Relaxed structures from a DFT study of the 180° domain wall on (010) in polar orthorhombic (Pca21) Hf0.125Zr0.875O2

They can include metastable forms and reference structures, such as a clean host or a free molecule. Learned potentials proposed many of the starting structures, and made any amorphous part.

The alloy with the wall at one place (9 Hf, 144 O and 63 Zr atoms), relaxed in r2SCAN+rVV10:
216
Lattice="5.0777 5.2655 -0.0007 -5.0777 5.2655 0.0031 -0.0172 0.0107 45.6843" pbc="T T T"
O -1.313 1.568 0.003
O 1.224 3.775 -0.002
O -1.313 4.125 0.004
O 3.765 4.123 0.004
O -3.853 6.336 0.002
O 1.227 6.337 0.006
O -1.314 6.827 0.003
O 1.23 9.04 0.012
Zr 0.017 2.559 1.236
Zr -2.526 5.337 1.23
Zr 2.56 5.343 1.234
Zr 0.022 7.817 1.235
O 1.709 1.869 2.284
O -0.833 6.018 2.282
O 4.261 6.012 2.273
O 1.712 7.136 2.297
O -0.926 3.414 2.821
O -3.443 4.466 2.831
O 1.617 4.465 2.809
O -0.915 8.687 2.821
Hf -2.615 2.783 3.916
Zr 2.467 2.77 3.908
Zr -0.072 5.128 3.905
Zr -0.072 10.388 3.913
O -1.328 1.447 4.911
O -3.86 6.455 4.929
O 1.217 6.471 4.922
O -1.316 6.713 4.929
O 1.219 3.841 5.265
O -1.326 4.062 5.258
O 3.764 4.058 5.278
O 1.217 9.091 5.274
Zr -0.057 2.481 6.278
Zr -2.591 5.424 6.285
Zr 2.483 5.424 6.279
Hf -0.052 7.74 6.277
O 1.768 1.936 7.281
O -0.76 5.978 7.274
O 4.302 5.978 7.279
O 1.754 7.204 7.28
O -0.777 3.344 7.972
O -3.308 4.571 7.981
O 1.765 4.566 7.975
O -0.769 8.608 7.97
Zr -2.604 2.793 8.976
Zr 2.479 2.799 8.977
Zr -0.062 5.112 8.979
Zr -0.066 10.372 8.979
O -1.329 1.412 9.97
O -3.864 6.49 9.967
O 1.219 6.48 9.973
O -1.322 6.684 9.964
O -1.322 4.047 10.347
O 1.214 9.118 10.345
O 1.222 3.863 10.355
O 3.751 4.054 10.354
Zr -0.06 2.476 11.335
Zr -2.6 5.428 11.334
Hf 2.483 5.435 11.331
Zr -0.058 7.737 11.339
O 1.772 1.93 12.334
O -0.764 5.963 12.331
O 4.302 5.959 12.329
O 1.784 7.192 12.329
O -0.758 3.329 13.042
O -3.301 4.563 13.036
O 1.786 4.567 13.029
O -0.753 8.591 13.049
Zr -2.596 2.793 14.036
Zr 2.481 2.797 14.034
Zr -0.052 5.107 14.035
Zr -0.058 10.373 14.036
O -1.318 1.416 15.031
O -3.858 6.484 15.028
O 1.222 6.486 15.028
O -1.318 6.681 15.026
O 1.222 3.854 15.404
O -1.318 4.051 15.405
O 3.76 4.051 15.408
O 1.221 9.117 15.405
Zr -0.058 2.475 16.399
Zr -2.6 5.425 16.397
Zr 2.485 5.427 16.401
Zr -0.061 7.744 16.396
O 1.773 1.938 17.394
O -0.778 5.981 17.408
O 4.311 5.977 17.413
O 1.764 7.196 17.402
O -0.774 3.347 18.09
O -3.321 4.572 18.096
O 1.769 4.566 18.096
O -0.761 8.614 18.101
Zr -2.59 2.789 19.092
Zr 2.491 2.788 19.094
Zr -0.051 5.115 19.095
Hf -0.049 10.372 19.102
O -1.311 1.427 20.097
O -3.858 6.462 20.106
O 1.224 6.471 20.117
O -1.316 6.701 20.12
O 3.765 4.08 20.45
O 1.217 9.094 20.45
O 1.223 3.819 20.453
O -1.319 4.077 20.454
Zr -0.077 2.493 21.47
Zr -2.615 5.405 21.47
Zr 2.47 5.403 21.469
Zr -0.067 7.763 21.479
O 4.179 6.038 22.54
O 1.617 1.834 22.571
O -0.918 6.058 22.566
O 1.636 7.107 22.572
O -0.853 3.376 23.095
O -3.373 4.503 23.103
O 1.696 4.501 23.09
O -0.835 8.651 23.11
Hf -2.543 2.736 24.15
Zr 0.014 5.192 24.142
Zr 2.546 2.712 24.151
Zr 0.009 10.47 24.153
O -1.334 1.511 25.348
O 1.208 3.71 25.376
O -1.337 4.207 25.363
O 3.746 4.212 25.374
O -3.869 6.411 25.401
O 1.212 6.429 25.355
O -1.339 6.761 25.397
O 1.215 8.983 25.385
Zr -0.132 2.717 26.598
Hf -2.653 5.191 26.597
Zr 2.41 5.212 26.598
Zr -0.133 7.996 26.605
O -1.826 3.423 27.645
O 0.714 4.537 27.645
O 3.264 3.425 27.662
O -4.343 4.545 27.655
O 0.78 1.884 28.205
O -1.755 6.083 28.177
O 3.343 6.093 28.17
O 0.798 7.13 28.182
Zr -0.044 0.162 29.275
Zr -0.053 5.426 29.272
Zr -2.589 7.784 29.282
Zr 2.492 7.786 29.275
O 1.196 3.848 30.299
O -1.343 4.099 30.297
O 3.736 4.104 30.299
O 1.198 9.109 30.298
O -1.344 1.459 30.635
O -3.881 6.489 30.646
O 1.196 6.489 30.632
O -1.341 6.722 30.635
Zr -0.069 2.81 31.659
Zr -2.605 5.134 31.659
Zr 2.473 5.14 31.655
Zr -0.066 8.074 31.658
O -1.89 3.364 32.669
O 3.193 3.366 32.661
O -4.43 4.591 32.654
O 0.65 4.589 32.656
O -1.868 6.003 33.345
O 0.667 1.953 33.353
O 3.198 6.007 33.351
O 0.677 7.224 33.351
Zr -0.05 0.185 34.352
Zr -0.051 5.446 34.354
Zr -2.587 7.761 34.359
Hf 2.485 7.757 34.355
O 1.211 3.874 35.344
O -1.336 4.07 35.339
O 3.753 4.071 35.344
O 1.223 9.138 35.339
O -1.331 1.447 35.714
O -3.862 6.499 35.734
O 1.216 6.512 35.714
O -1.331 6.694 35.732
Zr -0.053 2.815 36.71
Hf -2.593 5.12 36.703
Zr 2.49 5.132 36.712
Zr -0.048 8.081 36.71
O -1.88 3.374 37.713
O 3.208 3.37 37.718
O -4.401 4.591 37.71
O 0.665 4.587 37.712
O 0.645 1.96 38.412
O -1.895 5.993 38.396
O 3.196 5.999 38.406
O 0.655 7.221 38.405
Zr -0.061 0.178 39.407
Zr -0.072 5.443 39.401
Zr -2.605 7.768 39.407
Zr 2.478 7.77 39.409
O 1.195 3.852 40.426
O -1.336 4.084 40.43
O 3.737 4.091 40.423
O 1.199 9.124 40.424
O -1.335 1.472 40.777
O -3.884 6.484 40.776
O 1.199 6.477 40.759
O -1.342 6.73 40.761
Hf -0.047 2.802 41.776
Zr -2.588 5.149 41.786
Zr 2.488 5.149 41.782
Zr -0.049 8.057 41.784
O -1.73 3.437 42.872
O -4.271 4.48 42.888
O 0.788 4.483 42.869
O -1.742 8.71 42.878
O 0.707 1.888 43.393
O -1.825 6.041 43.407
O 3.238 6.036 43.416
O 0.713 7.152 43.404
Zr 2.393 2.575 44.455
Zr -0.135 5.357 44.461
Zr 4.935 5.363 44.457
Zr 2.4 7.847 44.454

The alloy with the wall at one place (9 Hf, 144 O and 63 Zr atoms), relaxed in r2SCAN+rVV10:
216
Lattice="5.0777 5.2655 0.0009 -5.0777 5.2655 -0.0032 0.0179 -0.0098 45.6842" pbc="T T T"
O -1.278 1.566 -0.004
O 1.262 3.776 0.001
O -1.284 4.125 0.01
O -1.283 6.826 0.006
Zr 0.06 2.551 1.225
Zr 2.594 5.333 1.221
Hf -2.484 5.353 1.215
Zr 0.068 7.822 1.22
O 1.761 1.857 2.269
O -0.796 5.998 2.27
O 4.291 6.007 2.271
O 1.747 7.122 2.277
O -0.847 3.398 2.827
O -3.397 4.457 2.785
O 1.677 4.459 2.807
O -0.861 8.674 2.804
Zr -2.557 2.76 3.896
Zr 2.518 2.759 3.901
Zr -0.021 5.119 3.897
Zr -0.016 10.381 3.891
O -1.264 1.433 4.917
O -3.803 6.444 4.912
O 1.275 6.444 4.922
O -1.263 6.7 4.922
O 1.275 3.821 5.261
O -1.265 4.057 5.262
O 3.816 4.055 5.256
O 1.277 9.089 5.253
Zr -0.006 2.471 6.279
Zr -2.542 5.407 6.278
Zr 2.539 5.409 6.279
Zr 0.006 7.735 6.28
O 1.814 1.913 7.282
O -0.721 5.959 7.28
O 4.367 5.952 7.273
O 1.827 7.184 7.288
O -0.744 3.323 7.975
O -3.265 4.538 7.972
O 1.803 4.543 7.967
O -0.732 8.592 7.967
Hf -2.553 2.792 8.981
Zr 2.522 2.782 8.973
Zr -0.019 5.097 8.974
Zr -0.014 10.363 8.972
O -1.283 1.413 9.954
O -3.814 6.466 9.968
O 1.264 6.485 9.952
O -1.284 6.666 9.97
O 1.258 3.843 10.342
O -1.289 4.04 10.345
O 3.8 4.04 10.341
O 1.27 9.109 10.347
Zr -0.017 2.462 11.33
Hf -2.55 5.422 11.328
Zr 2.519 5.417 11.328
Zr -0.016 7.732 11.33
O 1.813 1.906 12.334
O -0.74 5.952 12.332
O 4.343 5.96 12.332
O 1.803 7.176 12.338
O -0.713 3.32 13.031
O 1.818 4.548 13.027
O -3.252 4.551 13.016
O -0.719 8.59 13.023
Zr -2.539 2.776 14.026
Zr 2.535 2.776 14.028
Zr -0.003 5.102 14.027
Zr 0.004 10.368 14.018
O -1.259 1.428 15.048
O -3.807 6.46 15.047
O 1.277 6.453 15.045
O -1.264 6.687 15.044
O 1.27 3.806 15.397
O -1.259 4.061 15.392
O 3.813 4.07 15.378
O 1.276 9.079 15.38
Hf -0.017 2.477 16.396
Zr -2.554 5.396 16.405
Zr 2.524 5.394 16.405
Zr -0.018 7.754 16.404
O 1.661 1.84 17.494
O -0.875 6.066 17.508
O 4.217 6.069 17.497
O 1.669 7.096 17.501
O -0.773 3.395 18.012
O -3.321 4.499 18.022
O 1.771 4.508 18.038
O -0.784 8.662 18.015
Zr -2.452 2.701 19.07
Zr 2.611 2.696 19.078
Zr 0.077 5.184 19.078
Zr 0.073 10.451 19.077
O -1.256 1.481 20.309
O 1.283 3.69 20.31
O -1.253 4.185 20.307
O 3.824 4.184 20.308
O -3.794 6.396 20.301
O 1.28 6.397 20.316
O -1.257 6.748 20.312
O 1.288 8.956 20.302
Zr -0.054 2.703 21.544
Zr -2.584 5.18 21.536
Zr 2.493 5.18 21.536
Zr -0.039 7.963 21.536
O -1.748 3.381 22.594
O -4.286 4.508 22.574
O 0.799 4.503 22.587
O -1.734 8.649 22.589
O 0.885 1.833 23.122
O -1.651 6.049 23.123
O 3.413 6.053 23.131
O 0.893 7.107 23.13
Zr 0.045 0.126 24.209
Zr 0.048 5.396 24.216
Zr -2.488 7.745 24.211
Hf 2.584 7.739 24.22
O 1.296 3.815 25.228
O -1.25 4.053 25.218
O 3.841 4.056 25.238
O 1.296 9.065 25.22
O -1.248 1.419 25.566
O -3.783 6.451 25.565
O 1.296 6.467 25.577
O -1.237 6.685 25.583
Zr 0.029 2.77 26.584
Zr -2.51 5.092 26.585
Zr 2.569 5.097 26.587
Hf 0.03 8.046 26.58
O -1.793 3.317 27.584
O -4.34 4.539 27.576
O 0.749 4.542 27.587
O -1.778 8.579 27.582
O 0.751 1.909 28.278
O -1.796 5.946 28.285
O 3.291 5.953 28.281
O 0.746 7.176 28.27
Zr 0.04 0.14 29.283
Zr 0.04 5.412 29.281
Zr -2.498 7.724 29.276
Zr 2.575 7.719 29.284
O 1.305 3.84 30.275
O -1.238 4.027 30.269
O 3.835 4.038 30.277
O 1.298 9.1 30.269
O -3.78 6.47 30.649
O -1.245 1.389 30.66
O 1.304 6.465 30.658
O -1.238 6.665 30.65
Zr 0.036 2.777 31.64
Zr -2.501 5.09 31.639
Hf 2.57 5.083 31.636
Zr 0.034 8.046 31.643
O -1.796 3.322 32.639
O -4.336 4.553 32.637
O 0.751 4.56 32.634
O -1.807 8.592 32.63
O 0.734 1.923 33.346
O -1.801 5.954 33.341
O 3.268 5.951 33.334
O 0.728 7.192 33.352
Zr 0.027 0.147 34.337
Zr 0.034 5.409 34.341
Zr -2.505 7.725 34.338
Zr 2.57 7.721 34.34
O 1.294 3.836 35.333
O -1.245 4.032 35.333
O 3.832 4.033 35.33
O 1.293 9.103 35.336
O -1.246 1.4 35.708
O -3.786 6.468 35.707
O 1.294 6.466 35.713
O -1.246 6.665 35.712
Zr 0.035 2.774 36.701
Zr -2.511 5.092 36.703
Zr 2.575 5.092 36.705
Zr 0.034 8.044 36.703
O -1.79 3.323 37.708
O -4.336 4.542 37.719
O 0.752 4.538 37.713
O -1.798 8.581 37.697
O 0.735 1.905 38.403
O 3.295 5.948 38.402
O -1.797 5.952 38.402
O 0.748 7.171 38.396
Hf 0.023 0.147 39.404
Zr 0.023 5.404 39.4
Zr -2.518 7.731 39.396
Zr 2.563 7.731 39.398
O 1.288 3.819 40.424
O -1.252 4.049 40.426
O 3.832 4.057 40.405
O 1.285 9.093 40.405
O -1.246 1.426 40.755
O -3.793 6.439 40.752
O 1.29 6.444 40.76
O -1.251 6.698 40.759
Zr 0.038 2.759 41.783
Zr -2.498 5.117 41.776
Zr 2.586 5.114 41.773
Zr 0.048 8.026 41.774
O -4.209 4.479 42.847
O -1.661 3.417 42.889
O 0.884 4.467 42.869
O -1.655 8.681 42.86
O 0.809 1.869 43.406
O -1.728 6.017 43.401
O 3.339 6.019 43.406
O 0.815 7.146 43.407
Zr -0.037 0.06 44.449
Zr -2.571 7.808 44.449
Zr -0.046 5.321 44.454
Hf 2.505 7.788 44.459
O 3.821 4.11 45.673
O -3.797 6.321 45.675
O 1.286 6.326 45.67
O 1.29 9.028 45.668

The alloy with the wall at one place (9 Hf, 144 O and 63 Zr atoms), relaxed in r2SCAN+rVV10:
216
Lattice="5.0777 5.2655 0 -5.0777 5.2655 0 0.0363 -0.0198 45.6842" pbc="T T T"
O -1.28 1.567 -0.003
O 1.258 3.776 -0.002
O -1.289 4.126 0.007
O -1.285 6.828 0.007
Zr 0.058 2.554 1.225
Zr 2.592 5.332 1.221
Hf -2.487 5.352 1.216
Zr 0.067 7.824 1.22
O 1.751 1.851 2.274
O -0.806 6.003 2.275
O 4.282 6.013 2.274
O 1.737 7.115 2.282
O -0.858 3.403 2.82
O -3.407 4.45 2.778
O 1.666 4.453 2.8
O -0.872 8.68 2.799
Zr -2.556 2.757 3.894
Zr 2.519 2.756 3.899
Zr -0.021 5.121 3.895
Zr -0.015 10.383 3.891
O -1.263 1.436 4.921
O -3.801 6.438 4.919
O 1.276 6.439 4.926
O -1.262 6.703 4.926
O 1.279 9.083 5.248
O 1.277 3.815 5.257
O -1.263 4.061 5.259
O 3.818 4.059 5.251
Zr -0.005 2.473 6.28
Zr -2.541 5.403 6.279
Zr 2.54 5.404 6.28
Zr 0.007 7.736 6.282
O 1.798 1.901 7.295
O -0.736 5.968 7.293
O 4.351 5.96 7.284
O 1.812 7.172 7.301
O -0.751 3.329 7.967
O -3.271 4.528 7.963
O 1.794 4.533 7.956
O -0.739 8.599 7.96
Hf -2.541 2.782 8.978
Zr 2.535 2.772 8.97
Zr -0.006 5.104 8.973
Zr -0.002 10.37 8.971
O -1.269 1.432 9.984
O -3.803 6.445 10
O 1.278 6.462 9.981
O -1.271 6.684 9.998
O 1.268 3.809 10.326
O -1.278 4.068 10.335
O 3.812 4.069 10.326
O 1.28 9.077 10.331
Zr -0.02 2.482 11.35
Hf -2.557 5.398 11.344
Zr 2.517 5.394 11.346
Zr -0.016 7.751 11.349
O 1.672 1.807 12.444
O -0.878 6.036 12.436
O 4.202 6.049 12.449
O 1.663 7.079 12.451
O -0.771 3.37 12.981
O -3.313 4.481 12.958
O 1.754 4.482 12.96
O -0.782 8.643 12.967
Zr -2.462 2.688 14.028
Zr 2.609 2.694 14.021
Zr 0.072 5.181 14.018
Zr 0.087 10.445 14.016
O 1.282 3.692 15.249
O 3.824 4.19 15.244
O 1.284 6.396 15.245
O -1.257 6.744 15.247
O 1.284 8.958 15.248
O -1.254 1.489 15.281
O -1.252 4.186 15.257
O -3.799 6.403 15.254
Hf -0.049 2.719 16.475
Zr -2.597 5.178 16.482
Zr 2.491 5.179 16.477
Zr -0.054 7.963 16.476
O -1.734 3.365 17.53
O -4.283 4.491 17.532
O 0.784 4.492 17.523
O -1.75 8.635 17.522
O 0.857 1.828 18.051
O -1.675 6.04 18.068
O 3.388 6.025 18.088
O 0.866 7.092 18.063
Zr 0.025 0.126 19.157
Zr 0.027 5.39 19.155
Zr -2.519 7.748 19.154
Zr 2.566 7.747 19.155
O 1.269 3.811 20.175
O -1.269 4.064 20.179
O 3.809 4.061 20.174
O 1.271 9.075 20.175
O -1.269 1.421 20.523
O -3.807 6.456 20.511
O 1.269 6.454 20.517
O -1.27 6.686 20.516
Zr 0.003 2.777 21.539
Zr -2.531 5.1 21.537
Zr 2.548 5.103 21.535
Zr 0.009 8.038 21.534
O -1.821 3.328 22.546
O -4.361 4.559 22.526
O 0.723 4.556 22.533
O -1.811 8.595 22.538
O 0.741 1.918 23.227
O -1.796 5.966 23.229
O 3.266 5.967 23.235
O 0.75 7.19 23.231
Zr 0.024 0.15 24.229
Zr 0.027 5.418 24.233
Zr -2.51 7.727 24.234
Hf 2.559 7.722 24.238
O 1.289 3.846 25.216
O -1.257 4.028 25.207
O 3.833 4.031 25.225
O 1.288 9.096 25.212
O -1.256 1.405 25.595
O -3.79 6.473 25.599
O 1.288 6.489 25.606
O -1.244 6.669 25.612
Zr 0.023 2.781 26.584
Zr -2.515 5.088 26.586
Zr 2.564 5.094 26.587
Hf 0.024 8.056 26.581
O -1.815 3.315 27.579
O -4.363 4.549 27.571
O 0.726 4.554 27.58
O -1.801 8.577 27.578
O 0.721 1.924 28.291
O -1.826 5.943 28.297
O 3.261 5.949 28.292
O 0.716 7.189 28.283
Zr 0.025 0.147 29.286
Zr 0.025 5.42 29.284
Zr -2.513 7.726 29.283
Zr 2.56 7.722 29.287
O 1.292 3.849 30.274
O -1.251 4.029 30.268
O 3.822 4.039 30.276
O 1.285 9.108 30.268
O -1.259 1.391 30.664
O -3.793 6.478 30.656
O 1.29 6.473 30.663
O -1.252 6.668 30.654
Zr 0.023 2.783 31.64
Zr -2.514 5.094 31.64
Hf 2.557 5.087 31.636
Zr 0.021 8.052 31.644
O -1.811 3.326 32.639
O -4.351 4.559 32.636
O 0.735 4.566 32.633
O -1.823 8.596 32.632
O 0.719 1.929 33.348
O -1.816 5.957 33.343
O 3.252 5.955 33.335
O 0.713 7.198 33.353
Zr 0.015 0.152 34.337
Zr 0.021 5.414 34.342
Zr -2.518 7.729 34.342
Zr 2.558 7.726 34.339
O 1.281 3.841 35.332
O -1.258 4.037 35.333
O 3.82 4.037 35.33
O 1.281 9.109 35.334
O -1.258 1.404 35.708
O -3.798 6.473 35.711
O 1.282 6.471 35.713
O -1.258 6.669 35.712
Zr 0.023 2.779 36.702
Zr -2.522 5.096 36.703
Zr 2.563 5.096 36.705
Zr 0.022 8.049 36.703
O -1.802 3.326 37.706
O -4.348 4.547 37.718
O 0.74 4.543 37.712
O -1.811 8.585 37.699
O 0.723 1.909 38.403
O -1.808 5.955 38.401
O 3.284 5.952 38.401
O 0.736 7.176 38.396
Hf 0.013 0.151 39.404
Zr 0.014 5.408 39.4
Zr -2.527 7.734 39.399
Zr 2.553 7.734 39.397
O 1.279 3.823 40.422
O -1.261 4.052 40.424
O 3.823 4.06 40.403
O 1.276 9.097 40.402
O -1.254 1.428 40.755
O -3.801 6.443 40.754
O 1.282 6.448 40.759
O -1.26 6.7 40.759
Zr 0.031 2.762 41.782
Zr -2.506 5.12 41.775
Zr 2.578 5.116 41.772
Zr 0.04 8.029 41.773
O -4.219 4.484 42.843
O -1.671 3.416 42.884
O 0.874 4.472 42.865
O -1.666 8.681 42.859
O 0.802 1.873 43.407
O -1.734 6.017 43.402
O 3.333 6.019 43.405
O 0.808 7.15 43.408
Zr -0.041 0.064 44.449
Zr 2.503 2.542 44.452
Zr -0.05 5.324 44.454
Hf 2.501 7.788 44.458
O 3.835 4.102 45.669
O -3.781 6.312 45.679
O 1.302 6.317 45.67
O 1.304 9.018 45.664

The alloy with the wall at one place (9 Hf, 144 O and 63 Zr atoms), relaxed in r2SCAN+rVV10:
216
Lattice="5.0777 5.2655 0 -5.0777 5.2655 0 0.0363 -0.0198 45.6842" pbc="T T T"
O -1.317 1.567 0.006
O 1.222 3.778 0.01
O -1.324 4.126 0.018
O 3.764 4.121 -0.003
O -3.854 6.333 0.003
O -1.322 6.828 0.016
Zr 0.022 2.552 1.234
Zr 2.555 5.334 1.23
Hf -2.523 5.354 1.224
Zr 0.031 7.822 1.229
O 1.722 1.857 2.279
O -0.834 5.998 2.279
O 4.253 6.007 2.279
O 1.708 7.121 2.287
O -0.885 3.398 2.836
O -3.434 4.456 2.793
O 1.64 4.458 2.816
O -0.898 8.675 2.815
Zr -2.593 2.759 3.905
Zr 2.483 2.758 3.91
Zr -0.058 5.119 3.906
Zr -0.052 10.381 3.902
O -1.3 1.432 4.926
O -3.838 6.443 4.924
O 1.24 6.443 4.931
O -1.299 6.699 4.931
O 1.24 3.82 5.27
O -1.3 4.056 5.271
O 3.78 4.053 5.264
O 1.241 9.088 5.261
Zr -0.04 2.469 6.287
Zr -2.576 5.406 6.286
Zr 2.505 5.408 6.287
Zr -0.028 7.733 6.289
O 1.782 1.913 7.29
O 4.335 5.949 7.279
O -0.753 5.956 7.287
O 1.795 7.183 7.296
O -0.776 3.32 7.985
O -3.297 4.537 7.981
O 1.771 4.542 7.976
O -0.764 8.589 7.98
Hf -2.586 2.791 8.989
Zr 2.488 2.78 8.982
Zr -0.052 5.095 8.983
Zr -0.047 10.36 8.983
O -1.316 1.409 9.959
O -3.847 6.466 9.977
O 1.231 6.485 9.957
O -1.316 6.662 9.975
O 1.225 3.844 10.352
O -1.322 4.034 10.355
O 3.768 4.034 10.351
O 1.237 9.11 10.357
Zr -0.048 2.457 11.337
Hf -2.58 5.422 11.335
Zr 2.489 5.418 11.335
Zr -0.046 7.727 11.337
O 1.799 1.914 12.33
O -0.755 5.941 12.328
O 4.328 5.949 12.329
O 1.789 7.184 12.334
O -0.735 3.312 13.048
O -3.274 4.556 13.033
O 1.796 4.553 13.043
O -0.74 8.581 13.043
Zr -2.578 2.782 14.037
Zr 2.494 2.781 14.037
Zr -0.043 5.091 14.038
Zr -0.037 10.359 14.032
O -1.298 1.407 15.029
O -3.846 6.478 15.029
O 1.237 6.472 15.024
O -1.304 6.664 15.023
O 1.233 3.835 15.416
O -1.296 4.028 15.416
O 3.776 4.037 15.402
O 1.239 9.108 15.403
Hf -0.036 2.456 16.389
Zr -2.579 5.414 16.396
Zr 2.502 5.414 16.394
Zr -0.04 7.729 16.393
O 1.773 1.923 17.397
O -0.76 5.969 17.404
O 4.332 5.971 17.395
O 1.783 7.182 17.4
O -0.734 3.33 18.079
O -3.28 4.553 18.092
O 1.808 4.559 18.099
O -0.742 8.596 18.088
Zr -2.555 2.776 19.087
Zr 2.518 2.772 19.091
Zr -0.019 5.101 19.089
Zr -0.024 10.37 19.091
O -1.283 1.423 20.105
O -3.821 6.452 20.111
O 1.256 6.455 20.118
O -1.282 6.689 20.117
O -1.282 4.067 20.446
O 1.256 3.807 20.451
O 3.796 4.063 20.452
O 1.257 9.074 20.451
Zr -0.04 2.483 21.473
Zr -2.579 5.39 21.47
Zr 2.501 5.39 21.471
Zr -0.033 7.749 21.475
O 4.209 6.03 22.541
O 1.651 1.821 22.572
O -0.89 6.049 22.574
O 1.659 7.085 22.583
O -0.821 3.37 23.091
O -3.34 4.486 23.097
O 1.731 4.486 23.093
O -0.805 8.641 23.102
Hf -2.502 2.72 24.148
Zr 0.053 5.183 24.146
Zr 0.04 10.448 24.143
Zr 2.585 2.69 24.153
O -1.299 1.488 25.344
O 1.247 3.693 25.374
O -1.296 4.189 25.363
O 3.793 4.189 25.384
O -3.834 6.398 25.376
O 1.243 6.411 25.379
O -1.291 6.756 25.408
O 1.248 8.958 25.372
Zr -0.093 2.692 26.594
Zr -2.623 5.182 26.603
Zr 2.444 5.18 26.6
Hf -0.081 7.986 26.599
O -1.788 3.372 27.642
O 0.748 9.758 27.645
O 0.758 4.491 27.655
O -1.769 8.633 27.653
O 0.832 1.829 28.183
O -1.724 6.027 28.21
O 3.375 6.047 28.178
O 0.823 7.094 28.177
Zr -0.007 0.125 29.277
Zr -0.007 5.394 29.278
Zr 2.527 7.746 29.274
Zr -2.546 7.75 29.274
O 1.243 3.816 30.302
O -1.3 4.059 30.291
O 3.773 4.073 30.3
O 1.236 9.077 30.291
O -1.309 1.414 30.639
O -3.844 6.457 30.636
O 1.242 6.452 30.641
O -1.3 6.69 30.639
Hf 2.507 5.096 31.648
Zr -0.029 2.774 31.652
Zr -2.563 5.104 31.651
Zr -0.029 8.044 31.655
O -1.842 3.335 32.657
O 3.225 3.34 32.652
O 0.704 4.56 32.651
O 0.696 9.819 32.654
O 0.698 1.921 33.345
O -1.839 5.968 33.341
O 3.232 5.968 33.33
O 0.691 7.19 33.351
Zr -0.023 0.151 34.345
Zr -0.017 5.413 34.349
Zr -2.555 7.733 34.35
Zr 2.52 7.73 34.347
O 1.242 3.839 35.344
O -1.297 4.041 35.345
O 3.781 4.043 35.342
O 1.242 9.106 35.346
O -1.297 1.408 35.715
O -3.837 6.472 35.718
O 1.243 6.47 35.72
O -1.297 6.673 35.719
Zr -0.016 2.779 36.712
Zr -2.561 5.099 36.714
Zr 2.524 5.099 36.715
Zr -0.017 8.049 36.714
O -1.838 3.329 37.718
O 3.232 3.322 37.71
O 0.704 4.543 37.724
O 0.694 9.812 37.73
O 0.689 1.91 38.412
O -1.842 5.958 38.41
O 3.25 5.954 38.409
O 0.702 7.176 38.404
Hf -0.023 0.152 39.414
Zr -0.023 5.409 39.41
Zr -2.564 7.736 39.409
Zr 2.517 7.736 39.407
O 1.243 3.824 40.433
O -1.297 4.054 40.435
O 3.787 4.062 40.414
O 1.239 9.098 40.414
O -1.29 1.431 40.764
O -3.838 6.444 40.764
O 1.245 6.449 40.769
O -1.296 6.703 40.768
Zr -0.006 2.763 41.793
Zr -2.542 5.122 41.785
Zr 2.542 5.119 41.782
Zr 0.004 8.03 41.784
O -1.704 3.421 42.897
O -4.251 4.483 42.856
O 0.841 4.471 42.878
O -1.698 8.685 42.872
O 0.767 1.873 43.415
O -1.769 6.02 43.41
O 3.298 6.022 43.414
O 0.773 7.15 43.416
Zr 2.467 2.545 44.462
Zr -0.087 5.324 44.463
Zr 5 5.329 44.458
Hf 2.465 7.79 44.468
O 1.265 6.318 45.678
O 1.269 9.02 45.676
